Relaxed surfaces of Ag (Fm-3m)

Miller indices refer to the conventional cell with roughly a = 4.1 Å. A slab's termination, or an adsorbate's site, needn't be the most stable one. Unless it was free, the lattice is the bulk crystal's, which may come from another functional.

A (111) slab with S added as an adsorbate (Ag28S), relaxed in RPBE with the first 14 atoms held:
29
Lattice="-1.4888 7.7359 0 -7.4439 2.5786 0 0 0 21.6935" pbc="T T F"
Ag 0 0 5.966
Ag -4.466 2.579 5.966
Ag -1.489 2.579 5.966
Ag -5.955 5.157 5.966
Ag -2.978 5.157 5.966
Ag -7.444 7.736 5.966
Ag -4.466 7.736 5.966
Ag -2.978 1.719 8.387
Ag -7.444 4.298 8.387
Ag -4.466 4.298 8.387
Ag -1.489 4.298 8.387
Ag -5.955 6.876 8.387
Ag -2.978 6.876 8.387
Ag -7.444 9.455 8.387
Ag -1.498 0.874 10.806
Ag -5.939 3.419 10.823
Ag -2.986 3.423 10.806
Ag -7.469 6.013 10.823
Ag -4.457 6.041 10.823
Ag -1.489 6.017 10.803
Ag -5.938 8.596 10.806
Ag -5.955 5.157 13.182
Ag -2.962 5.153 13.204
Ag -1.5 7.725 13.204
Ag -7.448 7.751 13.204
Ag -4.556 2.627 13.291
Ag -1.403 2.632 13.291
Ag -4.463 7.635 13.291
S -2.978 1.719 14.952

A (111) slab with S added as an adsorbate (Ag28S), relaxed in RPBE with the first 14 atoms held:
29
Lattice="-1.4888 7.7359 0 -7.4439 2.5786 0 0 0 21.6935" pbc="T T F"
Ag 0 0 5.966
Ag -4.466 2.579 5.966
Ag -1.489 2.579 5.966
Ag -5.955 5.157 5.966
Ag -2.978 5.157 5.966
Ag -7.444 7.736 5.966
Ag -4.466 7.736 5.966
Ag -2.978 1.719 8.387
Ag -7.444 4.298 8.387
Ag -4.466 4.298 8.387
Ag -1.489 4.298 8.387
Ag -5.955 6.876 8.387
Ag -2.978 6.876 8.387
Ag -7.444 9.455 8.387
Ag -1.489 0.86 10.828
Ag -5.961 3.415 10.815
Ag -2.954 3.445 10.815
Ag -7.466 6.001 10.807
Ag -4.484 6.034 10.815
Ag -1.492 6.044 10.807
Ag -5.93 8.584 10.807
Ag -4.468 2.59 13.211
Ag -5.944 5.153 13.211
Ag -2.987 5.15 13.211
Ag -7.444 7.736 13.169
Ag -1.493 2.662 13.308
Ag -4.537 7.691 13.308
Ag -8.858 10.276 13.308
S -1.489 0.86 14.996
